Relaxed structures: amorphous SiO2/HfO2 with an oxide layer of 50% Ba and 50% Gd

Each slab has the added oxide between SiO2 below and HfO2 above. Learned potentials melted, quenched and relaxed it. DFT then relaxed only its middle, for up to 12 steps.

A slab (Ba4Gd4Hf24O106Si24), relaxed in r2SCAN:
162
Lattice="10.5 0 0 0 10.5 0 0 0 29" pbc="T T F"
O 4.016 4.548 5.016
O 1.372 5.433 5.135
O 9.2 5.596 5.088
O 5.059 8.904 5.097
O 6.581 5.103 5.222
O 3.246 7.139 5.195
O 7.426 7.683 5.261
O 7.062 10.428 5.334
O 5.934 2.507 5.38
O 8.515 2.015 5.483
O 2.529 9.743 5.474
Si 2.9 5.617 5.603
O 0.161 3.307 5.656
Si 5.436 4.038 5.687
Si 7.759 6.128 5.67
O 0.315 0.647 5.786
Si 0.003 4.905 5.809
Si 3.629 8.592 5.767
Si 6.535 8.962 5.763
Si 7.073 1.446 5.913
Si 9.963 1.967 6.186
Si 1.467 10.311 6.559
O 2.956 5.472 7.229
O 5.168 4.098 7.303
O 7.894 6.068 7.281
O 0.84 8.974 7.277
O 10.377 5.223 7.408
O 3.792 8.636 7.403
O 6.391 8.9 7.402
O 7.075 1.338 7.532
O 2.117 0.875 7.633
O 9.82 1.981 7.806
O 5.305 6.587 7.762
Si 4.356 5.309 8.027
O 4.625 1.343 8.111
Si 5.158 8.145 8.144
Si 9.157 5.873 8.261
Si 8.546 0.974 8.443
O 9.211 9.997 8.394
Si 10.35 8.83 8.565
O 9.636 7.384 8.729
Si 3.171 1.176 8.821
O 6.653 3.305 9.12
Si 6.057 1.769 9.174
O 8.751 4.969 9.527
O 4.076 5.234 9.592
O 7.526 0.978 9.708
O 5.126 8.311 9.724
O 2.925 2.46 9.825
O 2.99 10.389 9.798
O 0.667 9.047 9.951
Si 7.521 4.118 10.261
O 5.237 1.694 10.612
O 6.519 5.369 10.691
Si 1.982 9.586 10.761
Si 4.939 5.278 10.97
Si 3.91 2.457 11.168
Si 4.54 8.204 11.24
O 2.914 8.353 11.274
O 7.864 3.216 11.48
O 4.368 3.953 11.722
O 4.633 6.651 11.785
O 5.439 9.253 12.035
O 1.432 10.37 12.029
Ba 8.55 7.815 12.173
O 3.231 1.751 12.419
Si 2.021 0.901 13.196
O 0.823 1.871 13.543
O 9.457 4.044 13.473
Gd 7.587 2.513 13.614
Si 5.871 9.705 13.613
Ba 2.405 6.181 13.73
O 10.166 6.631 13.746
O 5.997 0.795 13.761
O 7.619 6.126 13.877
O 7.222 8.84 13.96
Si 9.088 5.476 14.181
O 2.674 0.175 14.442
O 4.833 8.808 14.488
Hf 0.197 3.155 14.916
O 8.972 1.575 14.97
O 1.913 4.061 14.965
O 4.769 5.89 15.062
Hf 6.176 7.216 15.207
O 6.825 3.682 15.272
Ba 4.306 2.527 15.494
O 9.359 4.948 15.722
O 2.304 7.289 16
Gd 3.344 9.315 16.134
O 7.46 6.727 16.67
Ba 10.305 7.36 16.722
O 0.035 2.475 16.814
Hf 8.925 1.085 16.904
Hf 7.592 4.506 16.938
O 5.119 7.893 16.953
O 3.97 0.689 17.122
Gd 3.714 5.975 17.051
O 9.977 9.971 17.422
O 7.624 2.58 17.669
O 7.404 0.018 17.829
O 5.753 4.824 17.878
O 1.973 4.378 18.1
O 2.384 9.361 18.206
O 9.198 4.917 18.361
Gd 6.815 8.248 18.522
Hf 0.484 2.922 18.722
Hf 3.499 0.582 19.02
O 9.06 7.919 18.962
O 9.452 1.464 19.116
O 1.927 1.744 19.155
O 3.43 6.688 19.211
O 5.212 1.53 19.39
Hf 7.107 1.459 19.385
Hf 9.512 9.896 19.436
O 0.833 6.712 19.744
O 7.2 6.41 19.846
Hf 2.296 8.3 19.807
Hf 5.904 4.856 19.885
Hf 2.255 5.162 19.886
Hf 9.316 6.096 19.894
O 7.601 9.887 20.212
O 7.28 3.529 20.258
O 0.465 4.16 20.347
O 3.893 9.427 20.305
O 4.028 4.266 20.357
O 0.623 9.331 20.383
O 2.28 0.204 22
O 5.782 0.203 21.997
O 9.279 0.204 22.002
O 2.281 5.452 21.988
O 5.783 5.453 21.987
O 9.281 5.452 21.987
O 2.281 2.923 22.187
O 5.778 2.924 22.188
O 9.279 2.925 22.189
O 2.281 8.178 22.192
O 5.779 8.177 22.191
O 9.28 8.177 22.192
Hf 0.53 4.038 22.469
Hf 4.03 4.037 22.471
Hf 7.529 4.039 22.47
Hf 0.53 9.292 22.484
Hf 4.031 9.29 22.482
Hf 7.53 9.291 22.483
Hf 2.28 1.455 23.582
Hf 5.779 1.452 23.581
Hf 9.278 1.456 23.583
Hf 2.28 6.699 23.574
Hf 5.779 6.7 23.574
Hf 9.279 6.699 23.574
O 0.53 5.404 23.944
O 4.031 5.404 23.944
O 7.532 5.405 23.944
O 0.531 0.158 23.959
O 4.034 0.156 23.956
O 7.528 0.157 23.958
O 0.53 2.6 23.999
O 4.028 2.598 24.002
O 7.528 2.6 24
O 0.53 7.844 24.003
O 4.029 7.844 24.004
O 7.528 7.845 24.003

A slab (Ba4Gd4Hf24O106Si24), relaxed in r2SCAN:
162
Lattice="10.5 0 0 0 10.5 0 0 0 30" pbc="T T F"
O 6.726 3.791 5.399
O 4.233 2.712 5.468
O 1.91 1.123 5.858
O 9.252 4.657 5.895
Si 5.255 3.833 6.084
O 4.84 5.424 6.062
O 0.233 6.815 6.212
O 0.331 9.541 6.234
Si 3.357 1.663 6.385
Si 7.985 3.82 6.426
O 4.16 0.255 6.612
O 8.288 2.269 6.745
O 8.543 8.26 6.687
Si 10.364 5.351 6.85
Si 10.164 8.204 6.847
Si 1.011 0.326 6.959
O 1.026 4.237 6.993
O 6.202 9.382 7.086
O 4.175 7.852 7.218
Si 4.406 6.244 7.428
Si 4.647 9.438 7.465
O 10.489 1.35 7.665
O 2.946 2.609 7.666
O 5.408 3.419 7.68
Si 7.622 9.087 7.74
O 7.623 4.59 7.817
O 3.037 5.492 7.819
Si 8.918 1.454 7.983
Si 2.288 4.052 7.994
O 8.337 10.475 8.077
O 1.908 10.267 8.184
O 9.9 5.67 8.382
O 10.433 8.205 8.461
O 5.475 5.844 8.637
Si 6.268 4.406 8.67
O 4.267 9.809 9.007
O 7.386 8.302 9.125
O 8.599 2.178 9.381
Si 10.288 6.881 9.388
Si 2.827 10.419 9.488
O 2.054 4.088 9.609
O 1.23 6.603 10.05
O 6.597 3.734 10.117
O 3.023 1.414 10.201
O 9.158 6.962 10.523
Si 7.654 2.569 10.617
Si 1.703 5.215 10.728
Si 7.968 8.108 10.65
O 1.824 9.974 10.754
O 6.912 1.359 11.35
Si 1.966 1.026 11.401
O 8.574 9.365 11.378
O 0.546 1.872 11.452
O 0.407 4.572 11.46
O 6.822 7.317 11.541
O 8.689 3.24 11.703
O 2.818 5.611 11.815
Si 10.297 3.209 12.025
O 4.314 7.677 12.426
O 5.994 9.592 12.563
Si 5.881 7.991 12.718
Si 6.649 0.559 12.775
O 2.409 0.848 12.907
Si 3.065 6.791 12.956
Ba 10.364 9.631 13.053
O 5.426 1.403 13.46
O 1.775 7.576 13.465
O 10.339 3.361 13.62
Ba 7.626 5.077 13.662
O 7.915 0.545 13.769
O 3.273 3.293 13.996
O 6.399 7.309 14.098
O 3.748 5.943 14.231
Hf 3.701 1.409 14.345
Si 3.198 4.593 14.914
Si 0.219 3.918 15.113
O 1.588 4.922 15.254
O 9.516 4.981 15.427
O 2.755 10.491 15.534
O 9.94 9.902 15.717
Gd 7.849 0.139 15.942
O 0.781 2.626 15.879
Ba 1.314 7.604 16.125
O 5.966 9.5 16.073
O 4.662 1.599 16.186
O 3.931 4.311 16.327
O 6.846 4.96 16.3
Gd 5.957 7.209 16.385
O 7.465 2.139 16.782
Hf 5.83 3.195 16.836
O 3.817 8.027 16.825
Gd 0.941 0.533 16.898
Hf 4.24 10.063 16.921
O 8.051 7.507 17.288
Hf 8.752 5.47 17.486
Gd 1.901 4.022 17.648
O 10.277 4.348 17.837
O 2.591 9.911 18.273
O 1.034 2.072 18.442
O 2.256 6.23 18.534
O 5.258 6.446 18.528
O 10.12 6.774 18.489
O 0.073 9.722 18.627
O 5.446 2.792 18.665
O 5.054 9.415 18.685
Hf 3.745 7.742 18.925
Hf 9.023 8.454 18.982
O 7.693 5.008 19.139
O 7.796 10.176 19.073
O 2.782 3.7 19.687
Ba 8.028 2.339 19.775
Hf 0.907 6.418 20.07
Hf 1.473 9.97 20.105
Hf 6.351 6.091 20.16
O 7.518 7.812 20.161
Hf 6.285 9.557 20.215
Hf 1.177 2.617 20.321
Hf 4.341 2.622 20.274
O 2.278 8.083 20.281
O 2.705 1.185 20.477
O 5.473 0.926 20.728
O 0.237 4.489 20.686
O 5.055 7.845 20.709
O 10.283 8.018 20.691
O 0.02 0.969 20.758
O 5.252 4.425 20.79
O 1.284 2.704 22.367
O 6.533 2.706 22.366
O 1.281 6.194 22.368
O 6.532 6.197 22.368
O 1.279 9.695 22.364
O 6.529 9.7 22.363
O 4.006 2.697 22.567
O 9.254 2.698 22.561
O 4.003 6.194 22.568
O 9.254 6.197 22.564
O 4.001 9.693 22.561
O 9.252 9.698 22.555
Hf 5.115 0.945 22.849
Hf 10.367 0.948 22.847
Hf 10.366 7.947 22.847
Hf 5.12 4.447 22.855
Hf 10.37 4.447 22.851
Hf 5.115 7.944 22.851
Hf 7.78 9.697 23.947
Hf 2.531 2.694 23.954
Hf 7.781 2.696 23.951
Hf 2.53 6.192 23.956
Hf 7.781 6.197 23.953
Hf 2.529 9.691 23.952
O 1.233 0.948 24.321
O 6.484 0.95 24.32
O 1.236 4.447 24.329
O 6.487 4.45 24.33
O 1.233 7.944 24.323
O 6.485 7.951 24.322
O 3.674 0.939 24.374
O 8.926 0.945 24.372
O 3.679 4.442 24.38
O 8.929 4.445 24.374
O 3.674 7.944 24.378
O 8.926 7.95 24.373

A slab (Ba4Gd4Hf24O106Si24), relaxed in r2SCAN:
162
Lattice="10.5 0 0 0 10.5 0 0 0 30" pbc="T T F"
O 2.177 1.953 5.217
O 4.917 3.121 5.479
O 10.025 1.533 5.635
O 7.594 2.522 5.731
O 1.139 9.95 5.737
O 7.888 10.375 5.864
Si 1.027 1.058 5.995
Si 3.613 2.255 5.99
O 4.228 0.771 6.164
Si 8.544 1.323 6.28
Si 6.32 3.353 6.316
O 6.665 4.953 6.323
O 7.317 7.693 6.261
O 0.892 7.412 6.476
O 9.104 5.886 6.597
O 3.289 8.769 6.615
O 0.946 4.78 6.818
Si 1.653 8.799 6.784
Si 7.544 6.204 6.904
Si 7.343 9.203 6.864
Si 0.102 6.146 7.125
Si 4.272 9.977 7.133
O 3.107 3.1 7.29
O 5.803 9.532 7.256
O 1.308 1.248 7.601
O 6.145 2.661 7.794
Si 2.081 4.221 7.825
O 8.712 1.345 7.924
O 8.376 9.32 8.144
O 3.034 5.487 8.181
O 1.35 9.315 8.326
O 3.615 0.023 8.518
O 7.179 6.339 8.482
Si 2.012 0.276 8.712
O 10.498 6.438 8.705
Si 8.544 0.18 9.048
O 1.613 3.656 9.249
O 4.803 6.953 9.347
Si 5.951 3.062 9.356
O 4.87 4.24 9.463
Si 3.929 5.553 9.525
O 7.405 3.601 9.822
Si 6.376 6.865 9.759
O 9.936 10.425 9.852
O 7.367 0.39 10.094
O 1.923 0.857 10.164
O 9.866 3.17 10.223
Si 10.304 6.624 10.347
O 6.767 8.345 10.293
O 5.53 1.932 10.436
Si 0.786 3.803 10.601
O 0.451 8.103 10.845
Si 8.469 3.288 10.978
O 0.594 5.364 11.028
O 3.244 5.687 10.952
O 6.412 5.853 11.028
O 8.828 6.627 11.013
Si 10.262 9.589 11.187
Si 6.625 1.211 11.517
Ba 3.431 8.179 11.581
Si 1.8 1.2 11.737
Si 7.343 8.896 11.712
O 8.16 1.931 11.801
O 1.411 2.829 11.772
O 8.881 9.355 11.976
O 8.485 4.447 12.112
Si 7.626 5.943 12.14
O 0.71 0 12.157
O 6.396 10.136 12.226
O 3.127 1.013 12.538
O 7.255 7.609 12.726
Ba 4.006 3.908 12.784
O 6.036 2.03 12.874
O 6.906 5.373 13.559
O 4.057 7.244 13.759
Gd 7.449 3.273 14.201
Ba 4.593 0.541 14.489
Gd 6.055 7.087 14.728
O 2.743 4.517 14.994
O 9.107 2.155 15.207
O 5.553 2.786 15.37
Ba 8.319 10.224 15.381
Gd 2.845 6.737 15.565
O 2.231 1.511 15.674
O 8.43 7.212 15.812
O 5.97 9.062 15.757
O 3.097 9.265 15.833
O 0.058 8.93 15.962
O 4.877 6.034 16.23
O 0.566 6.352 16.326
Si 9.904 7.503 16.404
Hf 2.526 3.332 16.5
O 7.668 3.914 16.495
Hf 1.576 10.369 16.486
Hf 9.311 2.736 17.102
O 0.679 3.551 17.163
O 5.029 0.606 17.346
Hf 5.979 2.78 17.275
Hf 4.675 9.086 17.294
O 10.466 0.875 17.414
O 7.659 1.431 17.501
O 3.331 7.585 17.689
O 3.982 2.787 17.779
Gd 7.604 5.808 17.793
O 2.536 5.059 17.902
O 9.626 7.333 18.041
O 5.961 7.525 18.133
Hf 0.547 5.45 18.238
O 2.38 0.026 18.291
O 5.878 4.568 18.328
Hf 4.329 5.912 18.263
O 9.313 4.548 18.375
Hf 4.04 1.14 19.128
Hf 7.671 0.84 19.432
Hf 0.698 0.878 19.35
O 4.881 9.653 19.42
O 5.995 2.007 19.495
O 9.374 1.986 19.485
O 2.307 2.132 19.672
O 7.753 9.342 19.73
O 0.063 9.595 19.823
Hf 9.501 7.985 19.979
Hf 6.016 8.112 20.031
O 0.425 6.409 20.059
O 7.719 6.693 20.128
O 4.537 6.532 20.162
O 0.687 3.95 21.056
O 4.191 3.93 21.079
O 7.693 3.939 21.1
O 4.212 1.396 21.277
O 0.58 1.445 21.358
O 7.688 1.432 21.351
Hf 5.928 2.982 21.532
Hf 9.454 2.982 21.546
Hf 2.439 2.979 21.558
O 2.432 7.391 21.913
O 5.934 7.39 21.907
O 9.446 7.386 21.912
Hf 0.704 5.853 22.111
Hf 4.204 5.856 22.11
Hf 7.708 5.854 22.109
O 2.453 4.867 22.608
O 5.954 4.87 22.607
O 9.452 4.863 22.617
O 2.437 9.961 22.589
O 5.942 9.962 22.578
O 9.437 9.957 22.592
Hf 0.683 0.559 23.137
Hf 4.184 0.562 23.127
Hf 7.685 0.561 23.138
O 2.442 1.897 23.292
O 5.941 1.897 23.294
O 9.444 1.893 23.31
Hf 2.439 8.293 23.718
Hf 5.94 8.298 23.713
Hf 9.443 8.289 23.72
O 7.694 7.044 23.847
O 0.694 7.038 23.856
O 4.193 7.042 23.85
O 0.689 9.479 24.438
O 4.196 9.484 24.43
O 7.683 9.482 24.438

A slab (Ba4Gd4Hf24O106Si24), relaxed in r2SCAN:
162
Lattice="10.5 0 0 0 10.5 0 0 0 29" pbc="T T F"
O 4.544 0.043 5.14
O 7.251 0.693 5.056
O 0.292 7.362 5.087
O 1.915 9.595 5.212
O 9.718 9.804 5.172
O 3.735 7.748 5.281
O 5.562 2.706 5.53
O 0.119 4.393 5.505
Si 5.759 1.071 5.693
Si 0.486 8.895 5.657
Si 3.477 9.357 5.662
Si 8.717 0.44 5.788
O 9.642 1.796 5.787
O 4.323 5.068 5.787
Si 0.344 5.976 5.984
Si 3.5 6.407 6.243
Si 5.507 4.121 6.402
Si 10.071 3.192 6.499
O 6.832 5.11 6.534
O 1.92 6.02 6.461
O 9.479 6.137 6.913
O 5.866 0.78 7.29
O 8.721 3.647 7.264
O 0.529 8.757 7.291
O 3.595 9.379 7.291
O 8.28 10.356 7.26
Si 8.234 5.179 7.401
O 0.654 3.058 7.715
O 4.152 6.838 7.67
O 6.113 8.684 7.676
O 5.189 3.599 7.91
Si 6.819 10.139 7.943
Si 4.563 8.34 8.095
O 0.574 0.648 8.287
Si 0.458 9.596 8.663
O 7.767 5.611 8.848
Si 0.536 2.094 9.032
O 9.632 9.128 9.396
Si 4.765 3.994 9.452
O 3.185 3.678 9.563
O 4.333 8.701 9.65
O 7.159 10.058 9.551
O 1.64 9.143 9.685
O 9.872 2.78 9.989
O 1.698 1.772 10.12
O 4.757 5.508 10.135
Si 8.31 9.165 10.325
Si 8.129 5.949 10.379
O 5.559 3.009 10.475
O 7.983 7.571 10.51
Si 2.95 8.721 10.522
O 9.709 5.477 10.65
Si 2.439 3.017 10.836
O 2.703 7.114 10.868
Si 10.132 3.942 11.193
O 1.268 4.028 11.318
O 7.221 5.132 11.36
Si 3.991 6.237 11.385
O 8.75 9.719 11.741
O 3.473 2.471 11.95
O 3.148 9.493 11.886
Si 5.121 2.448 11.958
O 5.726 0.974 12.152
O 5.054 7.159 12.212
Ba 0.172 7.761 12.153
O 3.392 5.181 12.49
O 9.453 3.596 12.57
Gd 5.185 9.461 12.747
Ba 8.284 1.416 12.914
O 5.699 3.385 13.181
Gd 6.441 5.643 13.232
O 8.353 6.835 13.403
Si 2.764 4.996 14.011
O 7.242 9.241 14.148
O 1.685 3.817 14.265
Si 8.335 8.064 14.461
O 2.067 6.394 14.552
O 9.913 8.45 14.651
O 4.637 10.059 14.727
O 10.21 0.926 14.972
O 4.028 4.863 15.032
O 3.782 2.096 15.177
O 2.212 0.235 15.44
Hf 5.454 3.276 15.357
O 6.725 4.911 15.388
O 7.049 2.004 15.464
Hf 1.283 2.2 15.454
Ba 9.964 5.451 15.505
Si 3.792 0.554 15.692
O 5.008 7.369 15.812
O 7.813 7.472 15.898
O 10.09 3.14 16.149
Gd 6.211 9.303 16.217
Gd 0.6 9.501 16.228
Hf 8.847 1.616 16.406
Hf 3.098 6.596 16.401
Hf 6.319 6.247 16.867
O 2.378 8.291 16.978
O 4.624 0.394 17.126
O 1.66 1.934 17.343
O 5.144 3.294 17.34
O 7.356 0.264 17.422
O 1.539 5.638 17.387
O 9.814 0.209 17.487
O 4.527 5.823 17.781
O 8.036 5.482 17.995
O 6.576 7.915 18.103
Hf 6.147 1.77 18.238
O 8.146 2.455 18.2
O 9.109 8.691 19.108
Hf 8.555 0.025 19.178
Hf 1.378 1.975 19.264
O 2.69 3.646 19.346
O 10.399 3.596 19.275
Hf 1.24 5.177 19.3
Hf 8.025 7.117 19.332
Ba 3.844 8.934 19.324
Hf 8.365 4.059 19.433
Hf 4.55 4.572 19.383
O 6.295 3.427 19.575
O 6.583 0.657 19.832
O 9.788 6.019 19.842
O 2.823 0.821 19.871
O 10.096 1.006 19.92
O 2.984 6.111 19.9
O 6.405 6.036 19.959
O 1.196 4.738 21.503
O 4.696 4.736 21.501
O 8.193 4.739 21.504
O 1.198 9.989 21.5
O 4.694 9.985 21.502
O 8.193 9.988 21.499
O 1.196 2.015 21.696
O 4.695 2.012 21.697
O 8.195 2.014 21.695
O 1.194 7.263 21.695
O 4.695 7.261 21.696
O 8.194 7.263 21.696
Hf 2.944 0.898 21.987
Hf 6.444 0.898 21.987
Hf 9.945 0.901 21.983
Hf 2.944 6.147 21.985
Hf 6.444 6.147 21.987
Hf 9.944 6.149 21.987
Hf 1.196 3.484 23.087
Hf 4.696 3.482 23.085
Hf 8.195 3.483 23.087
Hf 1.196 8.734 23.083
Hf 4.695 8.731 23.085
Hf 8.195 8.734 23.083
O 2.945 2.334 23.514
O 6.446 2.333 23.513
O 9.945 2.335 23.511
O 2.946 4.775 23.458
O 6.443 4.774 23.459
O 9.945 4.777 23.46
O 2.944 7.583 23.51
O 6.445 7.583 23.512
O 9.945 7.586 23.511
O 2.944 10.024 23.459
O 6.446 10.025 23.458
O 9.944 10.027 23.453

A slab (Ba4Gd4Hf24O106Si24), relaxed in r2SCAN:
162
Lattice="10.5 0 0 0 10.5 0 0 0 30" pbc="T T F"
O 6.674 5.241 5.49
O 9.338 4.465 5.631
O 5.724 2.921 5.734
O 8.583 6.984 5.72
O 5.652 0.36 5.864
O 3.814 4.537 5.945
O 0.932 2.723 6.007
O 0.122 8.522 5.962
O 7.84 9.416 5.958
Si 8.158 5.497 6.12
O 5.369 8.294 6.11
O 1.144 0.239 6.205
Si 5.435 4.437 6.189
O 3.397 1.702 6.297
O 3.029 6.829 6.326
Si 9.041 8.372 6.376
Si 5.002 1.686 6.48
Si 6.322 9.556 6.524
Si 0.051 3.935 6.585
Si 1.845 1.586 6.707
O 1.177 5.092 6.807
Si 1.333 9.261 6.808
Si 2.759 5.348 6.908
Si 4.019 7.942 6.942
O 2.973 9.179 6.851
O 8.157 5.403 7.747
O 5.596 4.886 7.751
O 5.412 1.902 8.025
O 9.838 3.473 7.979
O 8.956 8.503 7.998
O 6.14 9.698 8.142
O 1.737 1.59 8.327
O 4.577 7.365 8.378
O 0.969 8.95 8.365
O 3.217 5.222 8.491
Si 8.679 4.283 8.797
Si 4.744 5.787 8.804
Si 9.995 9.21 9.01
O 9.903 0.354 9.06
O 7.448 3.324 9.256
Si 6.123 2.429 9.364
Si 0.719 1.23 9.586
Si 5.999 10.059 9.721
O 6.619 1.051 10.061
O 9.491 4.88 10.057
O 5.039 3.312 10.162
O 0.113 2.528 10.324
O 4.428 10.212 10.25
O 4.507 5.88 10.404
O 10.208 8.284 10.353
O 1.68 4.627 10.55
O 6.771 9.07 10.722
O 1.405 0.388 10.802
Si 0.198 4.062 10.822
Si 2.971 5.536 11.037
O 2.202 6.987 11.216
Si 0.697 7.675 11.529
Si 4.223 0.296 11.76
Si 4.708 3.282 11.783
O 3.905 1.87 11.881
O 3.632 4.506 12.177
O 10.243 4.025 12.376
O 10.412 6.558 12.363
Si 6.762 9.243 12.399
Si 1.348 10.458 12.409
O 0.902 8.915 12.518
O 6.044 3.292 12.624
O 2.995 10.265 12.727
O 5.492 10.369 12.669
Ba 8.472 1.911 13.004
O 8.076 9.938 12.974
O 6.429 7.88 13.115
O 0.589 0.886 13.429
Si 10.236 5.33 13.414
Ba 6.244 5.534 13.822
O 8.863 5.509 14.216
O 0.868 5.04 14.509
Hf 3.73 0.328 14.806
O 2.899 2.018 15.183
Ba 8.255 8.374 15.171
O 9.229 2.384 15.352
O 4.473 5.258 15.624
Gd 2.51 4.233 15.733
O 2.43 9.776 15.661
O 5.32 10.495 15.831
Gd 0.589 1.134 15.877
Gd 9.52 4.358 16.23
O 10.307 9.425 16.443
O 6.114 7.697 16.519
O 7.229 4.867 16.569
O 0.949 3.118 16.929
Hf 5.569 5.841 17.105
O 1.904 5.909 17.214
Gd 2.094 8.306 17.352
O 7.631 9.933 17.435
Ba 7.231 2.141 17.477
Hf 5.685 9.464 17.557
O 9.866 1.172 18.011
O 4.147 6.966 18.17
Hf 9.496 9.742 18.199
O 9.405 4.066 18.406
O 4.585 4.433 18.439
O 3.733 9.37 18.407
O 5.393 0.798 18.544
O 9.014 7.703 18.805
O 0.787 9.121 18.921
O 2.111 1.39 19.023
Hf 0.531 2.606 19.01
Hf 2.778 5.446 18.963
O 6.135 8.42 19.459
O 1.55 4.169 19.631
Hf 3.84 0.837 19.727
O 7.05 3.216 19.807
O 2.12 7.188 19.808
Hf 4.204 7.924 19.984
Hf 8.656 4.317 20.169
O 6.99 5.77 20.16
Hf 5.443 4.204 20.301
Hf 7.731 7.63 20.338
Hf 0.233 7.795 20.3
O 4.298 2.586 20.695
O 9.706 2.708 20.653
O 4.231 5.942 20.681
O 9.248 9.184 20.741
O 9.477 6.206 20.789
O 3.911 9.667 20.848
O 0.348 0.803 22.403
O 5.596 0.795 22.398
O 0.342 4.312 22.4
O 5.59 4.298 22.394
O 0.35 7.817 22.41
O 5.598 7.793 22.401
O 3.067 0.801 22.595
O 8.317 0.802 22.599
O 3.061 4.301 22.586
O 8.314 4.307 22.593
O 3.068 7.804 22.598
O 8.32 7.806 22.605
Hf 4.178 2.552 22.875
Hf 9.427 2.556 22.88
Hf 4.181 6.05 22.877
Hf 9.432 6.056 22.889
Hf 4.183 9.552 22.882
Hf 9.436 9.556 22.894
Hf 1.594 0.805 23.988
Hf 6.843 0.799 23.986
Hf 1.593 4.305 23.983
Hf 6.839 4.3 23.982
Hf 1.599 7.806 23.993
Hf 6.844 7.799 23.99
O 0.293 2.563 24.354
O 2.737 2.555 24.405
O 5.542 2.551 24.352
O 7.984 2.553 24.405
O 5.546 6.044 24.355
O 7.989 6.049 24.414
O 0.301 6.06 24.363
O 2.743 6.05 24.404
O 5.547 9.548 24.36
O 0.299 9.564 24.374
O 2.743 9.556 24.41
O 7.989 9.553 24.416

A slab (Ba4Gd4Hf24O106Si24), relaxed in r2SCAN:
162
Lattice="10.5 0 0 0 10.5 0 0 0 29" pbc="T T F"
O 9.456 5.36 5.088
O 6.75 5.894 5.109
O 4.896 7.964 5.083
O 4.37 0.25 5.384
O 0.571 7.324 5.384
O 1.628 4.806 5.47
O 4.18 5.397 5.542
O 2.514 9.02 5.485
Si 5.356 6.507 5.702
O 3.513 2.834 5.829
Si 0.357 5.767 5.823
Si 4.083 9.208 5.808
O 0.042 10.028 5.838
O 6.089 2.103 5.85
Si 8.049 5.33 5.914
Si 1.043 8.726 6.044
Si 3.06 4.377 6.142
Si 4.574 1.642 6.202
O 7.927 3.803 6.423
O 8.487 1.21 6.62
Si 7.349 2.369 6.831
Si 9.803 0.37 7.042
O 8.207 6.273 7.235
O 5.62 6.753 7.285
O 0.142 5.611 7.444
O 4.476 9.098 7.389
O 1.114 8.47 7.637
O 0.369 1.413 7.746
O 4.504 1.344 7.807
O 2.906 4.525 7.766
Si 4.758 7.742 8.223
O 9.441 9.755 8.171
Si 9.351 6.058 8.349
O 6.78 2.412 8.367
O 3.315 7.041 8.389
Si 0.017 8.71 8.794
Si 5.636 1.474 8.996
Si 2.838 5.592 8.998
O 9.619 7.438 9.133
Si 0.195 1.726 9.349
O 0.591 3.257 9.416
O 6.613 0.23 9.484
O 9.263 5.021 9.581
O 5.361 8.139 9.663
O 1.384 5.679 9.773
O 9.205 1.349 9.926
Si 0.221 4.584 10.235
O 3.869 5.206 10.197
O 0.822 9.055 10.152
O 3.427 9.896 10.237
O 1.343 1.065 10.304
O 5.083 2.202 10.337
Si 7.909 0.444 10.509
Si 1.901 10.122 10.739
Si 4.437 8.754 10.86
O 8.375 9.62 11.245
O 3.415 7.574 11.339
Si 3.894 6.015 11.64
O 7.263 1.455 11.669
Si 5.892 2.378 11.757
O 0.182 4.364 11.806
O 6.521 3.841 12.022
O 5.408 6.127 12.145
O 5.282 9.316 12.103
O 1.94 9.909 12.342
Ba 0.732 7.123 12.535
O 2.833 5.492 12.693
O 4.915 1.921 12.932
O 7.638 6.37 12.905
Si 6.486 5.145 13.041
Gd 7.391 8.634 12.976
Ba 9.204 2.731 13.186
Ba 2.437 3.109 13.374
O 0.115 0.654 13.86
Si 1.488 10.339 13.901
Gd 4.737 10.439 13.961
O 7.699 4.44 14.234
O 5.342 4.906 14.302
O 9.08 8.153 14.258
O 2.727 0.702 14.521
O 10.401 5.788 14.597
O 1.401 8.872 14.643
O 6.7 9.989 14.76
Hf 8.47 6.343 14.86
O 4.177 8.482 15.229
O 6.581 7.24 15.27
O 0.683 3.282 15.371
Hf 4.772 6.387 15.442
O 2.741 6.098 15.699
Ba 9.601 9.953 16.032
Hf 0.937 5.29 16.142
Gd 6.793 3.888 16.243
Hf 2.449 8.254 16.316
O 8.886 2.397 16.666
O 8.381 5.548 16.702
Si 0.002 2.786 16.815
Gd 6.139 9.011 16.793
O 5.311 5.418 17.048
O 5.935 2.103 17.09
O 0.883 7.062 17.165
O 1.569 9.623 17.323
O 0.691 1.471 17.407
O 0.285 4.165 17.644
O 4.445 10.423 17.728
O 4.044 7.721 17.761
O 7.692 10.46 17.847
O 7.75 7.786 17.942
Hf 4.539 1.883 18.486
Hf 7.852 1.925 18.546
O 3.887 3.735 18.542
O 7.496 3.874 18.507
Hf 7.915 5.84 18.683
Hf 4.311 5.6 18.886
Hf 0.962 0.217 18.976
O 10.058 9.119 19.034
Hf 0.848 7.509 19.139
Hf 4.09 9.283 19.309
Hf 7.993 9.198 19.354
O 2.769 1.062 19.496
O 9.508 1.242 19.52
O 2.544 6.366 19.534
O 6.027 8.964 19.494
O 6.129 1.505 19.601
O 6.1 6.211 19.56
O 9.6 6.518 19.567
O 2.16 8.947 19.628
O 0.839 5.125 21.178
O 4.346 5.126 21.18
O 7.84 5.122 21.182
O 0.839 10.375 21.178
O 4.349 10.375 21.18
O 7.84 10.373 21.183
O 0.839 2.398 21.371
O 4.341 2.4 21.373
O 7.838 2.398 21.379
O 0.841 7.649 21.37
O 4.343 7.65 21.374
O 7.841 7.649 21.376
Hf 2.591 1.286 21.662
Hf 6.09 1.282 21.667
Hf 9.589 1.283 21.665
Hf 2.592 6.536 21.662
Hf 6.092 6.533 21.666
Hf 9.59 6.534 21.664
Hf 0.84 3.869 22.76
Hf 4.341 3.869 22.763
Hf 7.84 3.869 22.765
Hf 0.843 9.119 22.761
Hf 4.344 9.119 22.763
Hf 7.843 9.118 22.765
O 2.59 5.162 23.132
O 6.09 5.16 23.139
O 9.589 5.161 23.137
O 2.592 10.412 23.131
O 6.091 10.409 23.141
O 9.591 10.411 23.138
O 2.589 2.722 23.186
O 6.088 2.719 23.193
O 9.591 2.721 23.19
O 2.592 7.972 23.188
O 6.092 7.968 23.192
O 9.594 7.971 23.188
